Relaxed structures: Ti2OF5

In Ti2OF5, every Ti atom was replaced by Zr or Hf. Each began in the structure of Ti2OF5, and the atoms and the lattice relaxed within its symmetry.

Ti2OF5 (Imm2), spin-polarized, relaxed in BEEF-vdW (VASP):
{"group": "Imm2", "cell": {"a": 5.592, "b": 7.686, "c": 5.592}, "sites": [["F", "2b", 0, 0.5, 0.0028], ["F", "8e", 0.25, 0.2512, 0.7506], ["O", "2a", 0, 0, 0.9985], ["Ti", "4d", 0, 0.2354, 0.0004]]}

Zr2OF5 (I4/mmm), relaxed in PBEsol (GPAW):
{"group": "I4/mmm", "cell": {"a": 5.862, "c": 8.125}, "sites": [["F", "2b", 0, 0, 0.5], ["F", "8f", 0.25, 0.25, 0.25], ["O", "2a", 0, 0, 0], ["Zr", "4e", 0, 0, 0.237]]}

Zr2OF5 (I4/mmm), relaxed in BEEF-vdW (VASP):
{"group": "I4/mmm", "cell": {"a": 5.997, "c": 8.27}, "sites": [["F", "2b", 0, 0, 0.5], ["F", "8f", 0.25, 0.25, 0.25], ["O", "2a", 0, 0, 0], ["Zr", "4e", 0, 0, 0.2356]]}

Hf2OF5 (Immm), relaxed in PBEsol (GPAW):
{"group": "Immm", "cell": {"a": 5.43, "b": 6.223, "c": 8.113}, "sites": [["F", "2d", 0, 0.5, 0], ["F", "8k", 0.25, 0.25, 0.25], ["Hf", "4j", 0, 0.5, 0.2623], ["O", "2b", 0, 0.5, 0.5]]}

Hf2OF5 (Immm), relaxed in BEEF-vdW (VASP):
{"group": "Immm", "cell": {"a": 5.512, "b": 6.291, "c": 8.177}, "sites": [["F", "2d", 0, 0.5, 0], ["F", "8k", 0.25, 0.25, 0.25], ["Hf", "4j", 0, 0.5, 0.264], ["O", "2b", 0, 0.5, 0.5]]}

Zr2OF5 (Imm2), held on the lattice of Ti2OF5, relaxed in r2SCAN (VASP):
{"group": "Imm2", "cell": {"a": 5.518, "b": 7.602, "c": 5.517}, "sites": [["F", "2b", 0, 0.5, 0.1337], ["F", "8e", 0.2493, 0.1692, 0.2564], ["O", "2a", 0, 0, 0.8538], ["Zr", "4d", 0, 0.2341, 0.9957]]}

Zr2OF5 (Imm2), held on the lattice of Ti2OF5, relaxed in PBEsol (GPAW):
{"group": "Imm2", "cell": {"a": 5.485, "b": 7.575, "c": 5.485}, "sites": [["F", "2b", 0, 0.5, 0.1315], ["F", "8e", 0.2498, 0.1708, 0.2557], ["O", "2a", 0, 0, 0.8584], ["Zr", "4d", 0, 0.2346, 0.996]]}

Zr2OF5 (Imm2), held on the lattice of Ti2OF5, relaxed in BEEF-vdW (VASP):
{"group": "Imm2", "cell": {"a": 5.592, "b": 7.686, "c": 5.592}, "sites": [["F", "2b", 0, 0.5, 0.1325], ["F", "8e", 0.2495, 0.1727, 0.2553], ["O", "2a", 0, 0, 0.8611], ["Zr", "4d", 0, 0.234, 0.995]]}
